Relaxed structures from a DFT study of CH3 adsorbed on Al-terminated θ-CuAl2(001) precovered with 15.7 Al per nm²

They can include metastable forms and reference structures, such as a clean host or a free molecule. Learned potentials proposed many of the starting structures, and made any amorphous part.

A slab (Al87CCu24H3), relaxed in rev-vdW-DF2 with the first 48 atoms held:
115
Lattice="12.0884 0 0 0 12.0884 0 0 0 25" pbc="T T F"
Al 3.979 0.957 6
Al 10.023 0.957 6
Al 0.957 2.065 6
Al 7.001 2.065 6
Al 5.088 3.979 6
Al 11.132 3.979 6
Al 2.065 5.088 6
Al 8.11 5.088 6
Al 3.979 7.001 6
Al 10.023 7.001 6
Al 0.957 8.11 6
Al 7.001 8.11 6
Al 5.088 10.023 6
Al 11.132 10.023 6
Al 2.065 11.132 6
Al 8.11 11.132 6
Cu 0 0 7.218
Cu 6.044 0 7.218
Cu 3.022 3.022 7.218
Cu 9.066 3.022 7.218
Cu 0 6.044 7.218
Cu 6.044 6.044 7.218
Cu 3.022 9.066 7.218
Cu 9.066 9.066 7.218
Al 2.065 0.957 8.435
Al 8.11 0.957 8.435
Al 5.088 2.065 8.435
Al 11.132 2.065 8.435
Al 0.957 3.979 8.435
Al 7.001 3.979 8.435
Al 3.979 5.088 8.435
Al 10.023 5.088 8.435
Al 2.065 7.001 8.435
Al 8.11 7.001 8.435
Al 5.088 8.11 8.435
Al 11.132 8.11 8.435
Al 0.957 10.023 8.435
Al 7.001 10.023 8.435
Al 3.979 11.132 8.435
Al 10.023 11.132 8.435
Cu 0 0 9.653
Cu 6.044 0 9.653
Cu 3.022 3.022 9.653
Cu 9.066 3.022 9.653
Cu 0 6.044 9.653
Cu 6.044 6.044 9.653
Cu 3.022 9.066 9.653
Cu 9.066 9.066 9.653
Al 3.956 0.948 10.8
Al 9.986 0.934 10.793
Al 0.969 2.062 10.838
Al 7.006 2.075 10.818
Al 11.16 3.947 10.815
Al 5.045 4.031 10.841
Al 8.098 5.113 10.774
Al 10 6.997 10.772
Al 6.981 8.138 10.845
Al 11.15 10.012 10.791
Al 2.072 11.136 10.811
Al 2.083 5.094 10.863
Al 3.973 7.021 10.893
Al 1.012 8.067 10.854
Al 5.097 10.014 10.864
Al 8.085 11.12 10.889
Cu 12.068 0.016 12.028
Cu 2.985 2.992 12.132
Cu 9.078 3.025 12.124
Cu 0.001 6.003 12.126
Cu 6.006 6.091 12.136
Cu 9.067 9.11 12.13
Cu 6.081 0.017 12.166
Cu 2.998 9.066 12.169
Al 5.139 2.183 12.959
Al 9.901 5.198 13.008
Al 11.216 8.155 12.956
Al 11.139 2.052 13.099
Al 7.028 3.998 13.051
Al 0.894 10.137 13.13
Al 3.936 11.191 13.098
Al 10.047 11.236 13.125
Al 8.025 7.134 13.216
Al 1.861 0.948 13.294
Al 8.124 1.026 13.35
Al 0.989 3.986 13.305
Al 3.909 5.082 13.274
Al 2.06 6.962 13.312
Al 5.098 8.157 13.367
Al 7.05 10.072 13.42
Al 5.888 0.328 14.782
Al 3.176 2.76 14.794
Al 6.142 5.874 14.755
Al 11.834 6.104 14.76
Al 9.373 9.027 14.754
Al 2.845 9.208 14.799
Al 9.109 3.243 14.858
Al 10.07 0.663 15.386
Al 0.311 2.239 15.425
Al 5.982 3.142 15.393
Al 0.033 8.851 15.393
Al 9.103 5.995 15.493
Al 0.553 11.581 15.498
Al 3.224 12.053 15.583
Al 5.243 10.013 15.733
Al 7.261 7.997 16.042
Al 7.821 10.846 16.032
Al 1.421 4.458 16.145
Al 4.073 4.859 16.214
Al 4.53 7.494 16.2
Al 1.854 7.093 16.254
Al 7.735 1.464 16.462
Al 10.486 10.483 16.816
C 10.502 10.223 18.777
H 10.088 9.235 19.03
H 11.529 10.28 19.169
H 9.893 10.991 19.279

A slab (Al87CCu24H3), relaxed in rev-vdW-DF2 with the first 48 atoms held:
115
Lattice="12.0884 0 0 0 12.0884 0 0 0 25" pbc="T T F"
Al 3.979 0.957 6
Al 10.023 0.957 6
Al 0.957 2.065 6
Al 7.001 2.065 6
Al 5.088 3.979 6
Al 11.132 3.979 6
Al 2.065 5.088 6
Al 8.11 5.088 6
Al 3.979 7.001 6
Al 10.023 7.001 6
Al 0.957 8.11 6
Al 7.001 8.11 6
Al 5.088 10.023 6
Al 11.132 10.023 6
Al 2.065 11.132 6
Al 8.11 11.132 6
Cu 0 0 7.218
Cu 6.044 0 7.218
Cu 3.022 3.022 7.218
Cu 9.066 3.022 7.218
Cu 0 6.044 7.218
Cu 6.044 6.044 7.218
Cu 3.022 9.066 7.218
Cu 9.066 9.066 7.218
Al 2.065 0.957 8.435
Al 8.11 0.957 8.435
Al 5.088 2.065 8.435
Al 11.132 2.065 8.435
Al 0.957 3.979 8.435
Al 7.001 3.979 8.435
Al 3.979 5.088 8.435
Al 10.023 5.088 8.435
Al 2.065 7.001 8.435
Al 8.11 7.001 8.435
Al 5.088 8.11 8.435
Al 11.132 8.11 8.435
Al 0.957 10.023 8.435
Al 7.001 10.023 8.435
Al 3.979 11.132 8.435
Al 10.023 11.132 8.435
Cu 0 0 9.653
Cu 6.044 0 9.653
Cu 3.022 3.022 9.653
Cu 9.066 3.022 9.653
Cu 0 6.044 9.653
Cu 6.044 6.044 9.653
Cu 3.022 9.066 9.653
Cu 9.066 9.066 9.653
Al 9.992 0.93 10.821
Al 3.96 0.968 10.775
Al 0.939 2.078 10.814
Al 7.005 2.054 10.823
Al 5.045 4.024 10.841
Al 11.147 3.954 10.81
Al 8.101 5.096 10.783
Al 10.011 6.986 10.77
Al 1.015 8.065 10.841
Al 6.99 8.131 10.832
Al 5.115 10.007 10.836
Al 11.132 10.027 10.811
Al 2.064 11.143 10.776
Al 2.085 5.106 10.855
Al 3.975 7.008 10.879
Al 8.107 11.133 10.861
Cu 9.049 3.009 12.114
Cu 2.989 3.051 12.123
Cu 0.023 6 12.119
Cu 6.015 6.067 12.129
Cu 9.092 9.105 12.135
Cu 12.046 12.074 12.111
Cu 3.055 9.072 12.154
Cu 6.059 12.085 12.154
Al 5.097 2.129 12.991
Al 6.97 3.95 13.018
Al 11.213 8.111 12.962
Al 0.925 9.996 13.005
Al 3.848 11.276 12.988
Al 11.096 2.068 13.134
Al 9.983 5.106 13.061
Al 8.107 7.019 13.085
Al 1.88 1.071 13.197
Al 0.972 4.003 13.307
Al 3.921 5.141 13.294
Al 5.096 8.12 13.292
Al 7.072 10.071 13.291
Al 10.029 11.179 13.334
Al 8.122 0.975 13.353
Al 2.061 7.016 13.358
Al 5.829 0.162 14.758
Al 3.155 2.844 14.799
Al 6.213 5.866 14.79
Al 11.844 6.125 14.789
Al 9.361 8.857 14.786
Al 2.903 9.343 14.798
Al 8.953 3.293 14.86
Al 0.332 11.721 15.035
Al 5.936 3.109 15.373
Al 0.085 8.922 15.357
Al 3.068 0.076 15.46
Al 10.017 0.875 15.479
Al 0.296 2.349 15.452
Al 9.061 6.052 15.462
Al 6.814 8.442 15.492
Al 4.423 7.524 16.049
Al 7.856 10.887 15.961
Al 1.467 4.536 16.18
Al 4.125 4.881 16.269
Al 1.806 7.187 16.308
Al 7.618 1.438 16.466
Al 5.011 10.269 16.531
Al 10.474 10.569 16.582
C 4.691 10.631 18.455
H 3.651 10.4 18.729
H 4.887 11.688 18.691
H 5.361 10.007 19.068

A slab (Al87CCu24H3), relaxed in rev-vdW-DF2 with the first 48 atoms held:
115
Lattice="12.0884 0 0 0 12.0884 0 0 0 25" pbc="T T F"
Al 3.979 0.957 6
Al 10.023 0.957 6
Al 0.957 2.065 6
Al 7.001 2.065 6
Al 5.088 3.979 6
Al 11.132 3.979 6
Al 2.065 5.088 6
Al 8.11 5.088 6
Al 3.979 7.001 6
Al 10.023 7.001 6
Al 0.957 8.11 6
Al 7.001 8.11 6
Al 5.088 10.023 6
Al 11.132 10.023 6
Al 2.065 11.132 6
Al 8.11 11.132 6
Cu 0 0 7.218
Cu 6.044 0 7.218
Cu 3.022 3.022 7.218
Cu 9.066 3.022 7.218
Cu 0 6.044 7.218
Cu 6.044 6.044 7.218
Cu 3.022 9.066 7.218
Cu 9.066 9.066 7.218
Al 2.065 0.957 8.435
Al 8.11 0.957 8.435
Al 5.088 2.065 8.435
Al 11.132 2.065 8.435
Al 0.957 3.979 8.435
Al 7.001 3.979 8.435
Al 3.979 5.088 8.435
Al 10.023 5.088 8.435
Al 2.065 7.001 8.435
Al 8.11 7.001 8.435
Al 5.088 8.11 8.435
Al 11.132 8.11 8.435
Al 0.957 10.023 8.435
Al 7.001 10.023 8.435
Al 3.979 11.132 8.435
Al 10.023 11.132 8.435
Cu 0 0 9.653
Cu 6.044 0 9.653
Cu 3.022 3.022 9.653
Cu 9.066 3.022 9.653
Cu 0 6.044 9.653
Cu 6.044 6.044 9.653
Cu 3.022 9.066 9.653
Cu 9.066 9.066 9.653
Al 3.96 0.939 10.776
Al 9.993 0.927 10.806
Al 0.942 2.079 10.817
Al 7.014 2.068 10.804
Al 5.05 4.022 10.815
Al 11.141 3.965 10.819
Al 8.1 5.115 10.775
Al 10.005 7 10.785
Al 0.994 8.081 10.835
Al 6.985 8.133 10.844
Al 5.114 10.009 10.835
Al 11.13 10.039 10.812
Al 2.078 11.125 10.792
Al 2.064 5.098 10.855
Al 3.981 7.012 10.875
Al 8.098 11.115 10.875
Cu 0.004 0.006 12.114
Cu 6.103 0.002 12.136
Cu 2.976 3.033 12.136
Cu 9.067 3.036 12.107
Cu 12.077 6.005 12.128
Cu 5.996 6.067 12.138
Cu 3.046 9.037 12.143
Cu 9.08 9.122 12.147
Al 5.119 2.148 12.935
Al 7.008 3.983 13.019
Al 9.899 5.183 13.041
Al 11.228 8.15 12.967
Al 2.116 0.895 13.069
Al 11.129 2.071 13.082
Al 0.946 10.041 13.054
Al 4.053 11.093 13.142
Al 3.864 5.152 13.185
Al 8 7.113 13.175
Al 8.174 0.996 13.256
Al 0.948 3.994 13.312
Al 2.019 6.983 13.333
Al 10.066 11.183 13.29
Al 5.108 8.136 13.372
Al 7.038 10.046 13.427
Al 5.929 0.258 14.719
Al 3.151 2.814 14.793
Al 6.098 5.842 14.793
Al 11.778 6.16 14.794
Al 9.369 8.93 14.758
Al 2.855 9.242 14.777
Al 8.99 3.3 14.901
Al 0.267 12.025 14.937
Al 5.919 3.111 15.294
Al 9.824 0.793 15.443
Al 0.116 8.956 15.398
Al 3.067 0.035 15.491
Al 11.772 2.709 15.533
Al 9.003 6.072 15.497
Al 7.071 8.166 15.823
Al 1.438 4.511 16.03
Al 4.477 7.573 16.091
Al 5.031 10.248 16.14
Al 7.786 10.838 16.13
Al 1.847 7.114 16.24
Al 4.074 4.886 16.475
Al 10.509 10.605 16.542
Al 7.539 1.478 16.555
C 4.496 4.468 18.376
H 4.304 3.406 18.593
H 5.554 4.682 18.592
H 3.871 5.081 19.045

A slab (Al87CCu24H3), relaxed in rev-vdW-DF2 with the first 48 atoms held:
115
Lattice="12.0884 0 0 0 12.0884 0 0 0 25" pbc="T T F"
Al 3.979 0.957 6
Al 10.023 0.957 6
Al 0.957 2.065 6
Al 7.001 2.065 6
Al 5.088 3.979 6
Al 11.132 3.979 6
Al 2.065 5.088 6
Al 8.11 5.088 6
Al 3.979 7.001 6
Al 10.023 7.001 6
Al 0.957 8.11 6
Al 7.001 8.11 6
Al 5.088 10.023 6
Al 11.132 10.023 6
Al 2.065 11.132 6
Al 8.11 11.132 6
Cu 0 0 7.218
Cu 6.044 0 7.218
Cu 3.022 3.022 7.218
Cu 9.066 3.022 7.218
Cu 0 6.044 7.218
Cu 6.044 6.044 7.218
Cu 3.022 9.066 7.218
Cu 9.066 9.066 7.218
Al 2.065 0.957 8.435
Al 8.11 0.957 8.435
Al 5.088 2.065 8.435
Al 11.132 2.065 8.435
Al 0.957 3.979 8.435
Al 7.001 3.979 8.435
Al 3.979 5.088 8.435
Al 10.023 5.088 8.435
Al 2.065 7.001 8.435
Al 8.11 7.001 8.435
Al 5.088 8.11 8.435
Al 11.132 8.11 8.435
Al 0.957 10.023 8.435
Al 7.001 10.023 8.435
Al 3.979 11.132 8.435
Al 10.023 11.132 8.435
Cu 0 0 9.653
Cu 6.044 0 9.653
Cu 3.022 3.022 9.653
Cu 9.066 3.022 9.653
Cu 0 6.044 9.653
Cu 6.044 6.044 9.653
Cu 3.022 9.066 9.653
Cu 9.066 9.066 9.653
Al 3.966 0.94 10.786
Al 10.016 0.947 10.831
Al 7.025 2.05 10.798
Al 0.946 2.076 10.841
Al 5.07 3.993 10.8
Al 11.152 3.958 10.809
Al 2.075 5.094 10.831
Al 8.12 5.109 10.775
Al 10.002 6.99 10.775
Al 0.973 8.085 10.798
Al 11.118 10.04 10.799
Al 2.082 11.144 10.785
Al 3.978 7.009 10.863
Al 6.98 8.13 10.852
Al 5.109 10.001 10.85
Al 8.102 11.132 10.863
Cu 0.002 0.017 12.119
Cu 3.005 3.02 12.119
Cu 9.092 3.021 12.116
Cu 0.001 6.019 12.116
Cu 6.004 6.067 12.144
Cu 3.028 9.031 12.147
Cu 9.043 9.107 12.143
Cu 6.08 12.082 12.147
Al 5.127 2.127 12.958
Al 7.003 3.946 12.972
Al 11.164 8.108 12.971
Al 0.895 9.984 12.958
Al 2.077 0.945 13.148
Al 9.984 5.127 13.082
Al 4.001 11.109 13.131
Al 11.126 2.068 13.221
Al 0.954 3.985 13.221
Al 3.92 5.095 13.212
Al 8.07 7.04 13.175
Al 10.015 11.19 13.21
Al 8.122 0.977 13.261
Al 2.045 6.988 13.262
Al 5.072 8.106 13.383
Al 7.004 10.038 13.383
Al 5.89 0.258 14.8
Al 6.162 5.815 14.754
Al 9.295 8.949 14.754
Al 2.763 9.221 14.8
Al 3.309 2.762 14.873
Al 8.928 3.263 14.861
Al 11.847 6.183 14.86
Al 0.26 11.801 14.873
Al 9.909 0.796 15.342
Al 6.097 3.045 15.314
Al 2.225 5.201 15.343
Al 12.065 9.014 15.314
Al 0.625 2.395 15.402
Al 9.1 6.012 15.514
Al 3.102 12.009 15.557
Al 5.198 9.912 15.673
Al 4.348 7.341 16.114
Al 7.167 7.943 16.07
Al 7.769 10.761 16.115
Al 7.659 1.375 16.601
Al 4.483 4.667 16.626
Al 1.647 7.451 16.6
Al 10.443 10.627 16.627
C 0.122 2.898 17.26
H 11.463 3.707 17.259
H 11.783 2.034 17.795
H 1.006 3.244 17.819
